Relaxed structures from a DFT study of interstitial F at the Σ3 (112)[1-10] symmetric tilt grain boundary in fluorite CoSi2

They can include metastable forms and reference structures, such as a clean host or a free molecule. Learned potentials proposed many of the starting structures, and made any amorphous part.

A bicrystal and its third vector (Co66FSi132), relaxed in r2SCAN:
199
Lattice="11.276 0 0.0001 0 9.2068 0.0019 0.0001 0.005 24.13" pbc="T T T"
Si 2.818 0.901 0.006
Si 6.572 0.904 0.012
Si 10.34 0.904 0.012
Si 0.94 2.67 0.973
Si 4.696 2.67 0.973
Si 8.456 2.672 0.977
Co 0.94 4.944 1.146
Co 4.696 4.945 1.146
Co 8.456 4.949 1.142
Si 0.939 7.258 1.168
Si 4.697 7.258 1.168
Si 8.456 7.264 1.165
Co 2.818 1.858 2.008
Co 6.574 1.86 2.012
Co 10.338 1.86 2.012
Si 2.818 8.727 2.091
Si 6.576 8.727 2.092
Si 10.336 8.727 2.092
Si 2.818 4.182 2.208
Si 6.577 4.184 2.205
Si 10.335 4.184 2.205
Si 0.942 1.138 3.204
Si 4.694 1.138 3.204
Si 8.456 1.142 3.198
Co 0.939 8.059 3.244
Co 4.697 8.059 3.244
Co 8.456 8.062 3.241
Si 0.94 5.725 3.266
Si 4.696 5.725 3.266
Si 8.456 5.725 3.264
Si 2.818 2.63 4.261
Si 6.572 2.63 4.263
Si 10.34 2.63 4.263
Co 2.818 4.949 4.343
Co 6.576 4.948 4.339
Co 10.336 4.948 4.339
Si 2.818 7.259 4.342
Si 6.577 7.261 4.341
Si 10.335 7.261 4.34
Co 0.949 1.885 5.367
Co 4.687 1.885 5.367
Co 8.456 1.889 5.358
Si 0.939 4.18 5.41
Si 4.697 4.18 5.41
Si 8.456 4.19 5.406
Si 0.939 8.788 5.418
Si 4.697 8.788 5.418
Si 8.456 8.792 5.411
Si 2.818 1.121 6.489
Si 6.571 1.124 6.452
Si 10.341 1.124 6.452
Si 2.818 5.72 6.51
Si 6.573 5.727 6.499
Si 10.339 5.727 6.499
Co 2.818 8.024 6.513
Co 6.583 8.026 6.511
Co 10.329 8.026 6.51
Si 8.456 2.668 7.522
Si 0.959 2.633 7.562
Si 4.676 2.633 7.562
Co 0.934 4.943 7.579
Co 4.702 4.943 7.579
Co 8.456 4.977 7.579
Si 0.936 7.248 7.582
Si 4.7 7.249 7.582
Si 8.456 7.28 7.615
Co 6.562 1.888 8.627
Co 10.349 1.888 8.626
Si 2.818 4.151 8.637
Si 6.585 4.178 8.646
Si 10.327 4.178 8.646
Co 2.818 1.848 8.706
Si 2.818 8.776 8.668
Si 6.562 8.793 8.651
Si 10.35 8.793 8.651
Si 8.456 1.138 9.59
Si 0.895 5.643 9.721
Si 4.741 5.643 9.721
Si 8.456 5.716 9.707
Si 0.925 1.095 9.796
Si 4.711 1.096 9.797
Co 0.922 7.993 9.806
Co 4.714 7.993 9.806
Co 8.456 8.105 9.871
Si 2.818 7.077 10.578
Si 6.58 7.172 10.706
Si 10.332 7.172 10.706
Si 6.608 2.539 10.787
Si 10.304 2.539 10.786
Co 2.818 4.878 10.812
Si 2.818 2.553 10.862
Co 6.658 4.897 10.854
Co 10.255 4.896 10.855
Si 0.936 4.09 11.769
Si 4.702 4.093 11.766
Co 8.456 1.354 11.89
Co 0.815 1.822 12.048
Co 4.818 1.827 12.049
Si 8.456 3.793 11.973
Si 1.061 8.475 11.997
Si 4.573 8.475 11.997
Si 8.456 8.244 12.106
F 2.819 9.145 12.067
Si 2.818 6.504 12.982
Si 6.577 6.469 13.029
Si 10.336 6.469 13.029
Co 6.505 4.166 13.176
Co 10.407 4.166 13.176
Co 2.82 4.251 13.172
Si 6.718 1.896 13.269
Si 10.194 1.896 13.269
Si 2.816 2.001 13.303
Co 0.939 7.39 13.993
Co 4.697 7.39 13.993
Co 8.456 7.265 14.082
Si 8.456 0.379 14.213
Si 0.903 0.515 14.172
Si 4.733 0.515 14.172
Si 8.456 4.966 14.241
Si 0.96 5.067 14.249
Si 4.678 5.068 14.25
Si 6.567 8.045 15.232
Si 10.345 8.045 15.232
Si 2.818 8.08 15.208
Co 2.818 1.149 15.327
Co 6.602 1.128 15.341
Co 10.31 1.128 15.342
Si 2.818 3.501 15.327
Si 6.579 3.47 15.339
Si 10.333 3.47 15.339
Si 0.937 6.593 16.279
Si 4.7 6.593 16.279
Si 8.456 6.555 16.322
Si 8.456 1.943 16.44
Si 0.931 1.95 16.414
Si 4.705 1.95 16.414
Co 8.456 4.25 16.393
Co 0.94 4.272 16.383
Co 4.697 4.272 16.383
Co 2.818 7.325 17.375
Co 6.573 7.32 17.4
Co 10.34 7.32 17.4
Si 2.818 0.427 17.49
Si 6.58 0.416 17.507
Si 10.332 0.416 17.508
Si 2.818 5.025 17.471
Si 6.578 5.015 17.473
Si 10.334 5.015 17.472
Si 0.945 8.091 18.49
Si 4.692 8.091 18.49
Si 8.456 8.084 18.497
Co 0.937 1.192 18.587
Co 4.699 1.192 18.587
Co 8.456 1.185 18.605
Si 0.938 3.495 18.556
Si 4.699 3.495 18.556
Si 8.456 3.489 18.567
Si 2.818 6.56 19.566
Si 6.576 6.551 19.579
Si 10.336 6.551 19.579
Si 2.818 1.962 19.669
Si 6.576 1.957 19.681
Si 10.336 1.957 19.681
Co 6.575 4.247 19.661
Co 10.337 4.247 19.661
Co 2.818 4.254 19.652
Si 0.939 0.433 20.722
Si 4.697 0.433 20.722
Si 8.456 0.426 20.733
Si 0.94 5.039 20.717
Si 4.696 5.039 20.717
Si 8.456 5.034 20.719
Co 0.941 7.331 20.657
Co 4.695 7.331 20.657
Co 8.456 7.323 20.666
Si 2.818 8.102 21.69
Si 6.575 8.097 21.688
Si 10.337 8.097 21.688
Si 2.818 3.581 21.817
Si 6.577 3.578 21.824
Si 10.336 3.578 21.824
Co 2.818 1.177 21.907
Co 6.576 1.169 21.918
Co 10.336 1.169 21.918
Si 0.94 2.065 22.76
Si 4.696 2.065 22.76
Si 8.456 2.061 22.764
Si 0.941 6.722 22.835
Si 4.696 6.722 22.835
Si 8.456 6.718 22.842
Co 8.456 4.348 22.938
Co 0.94 4.352 22.936
Co 4.696 4.352 22.936
Si 2.818 5.337 23.98
Si 6.573 5.337 23.98
Si 10.339 5.337 23.98
Co 2.818 7.722 23.981
Co 6.575 7.724 23.979
Co 10.338 7.724 23.979

A bicrystal and its third vector (Co22FSi44), relaxed in r2SCAN:
67
Lattice="3.7587 0 0.0015 0 9.2068 -0.0143 0.0098 -0.0374 24.1463" pbc="T T T"
Si 2.831 0.873 0.03
Si 0.942 2.669 0.994
Co 0.942 4.945 1.152
Si 0.941 7.26 1.168
Co 2.821 1.86 2.035
Si 2.82 8.729 2.1
Si 2.821 4.182 2.21
Si 0.942 1.141 3.229
Co 0.94 8.061 3.246
Si 0.941 5.728 3.269
Si 2.822 2.627 4.288
Co 2.821 4.946 4.339
Si 2.82 7.258 4.338
Co 0.943 1.884 5.401
Si 0.941 4.175 5.402
Si 0.939 8.792 5.419
Si 2.822 1.131 6.514
Si 2.821 5.724 6.499
Co 2.817 8.028 6.501
Si 0.945 2.617 7.602
Co 0.942 4.932 7.558
Si 0.938 7.26 7.567
Si 2.821 4.164 8.635
Si 2.812 8.81 8.646
Co 2.828 1.868 8.741
Si 0.938 5.688 9.655
Co 0.93 8.02 9.797
Si 0.953 1.123 9.9
Si 2.804 7.129 10.54
Co 2.822 4.975 10.819
Si 2.834 2.621 10.858
Si 0.946 4.196 11.715
Si 0.805 8.561 12.003
F 2.878 9.049 12.083
Co 0.962 2.029 12.151
Si 2.832 6.332 12.998
Co 2.831 4.01 13.086
Si 2.84 1.825 13.399
Co 0.953 7.275 13.972
Si 0.954 4.95 14.238
Si 0.974 0.387 14.273
Si 2.835 7.958 15.218
Si 2.84 3.41 15.347
Co 2.848 1.035 15.402
Si 0.959 6.511 16.282
Co 0.96 4.197 16.371
Si 0.965 1.87 16.473
Co 2.838 7.241 17.392
Si 2.84 4.936 17.488
Si 2.842 0.341 17.562
Si 0.96 8.008 18.505
Co 0.963 1.118 18.638
Si 0.961 3.428 18.562
Si 2.84 6.476 19.582
Si 2.842 1.884 19.718
Co 2.841 4.172 19.675
Si 0.961 4.958 20.737
Co 0.961 7.249 20.672
Si 0.962 0.354 20.764
Si 2.84 8.018 21.704
Si 2.841 3.501 21.844
Co 2.841 1.088 21.955
Si 0.962 1.987 22.796
Si 0.961 6.643 22.85
Co 0.962 4.276 22.958
Si 2.841 5.266 24.007
Co 2.84 7.65 23.995
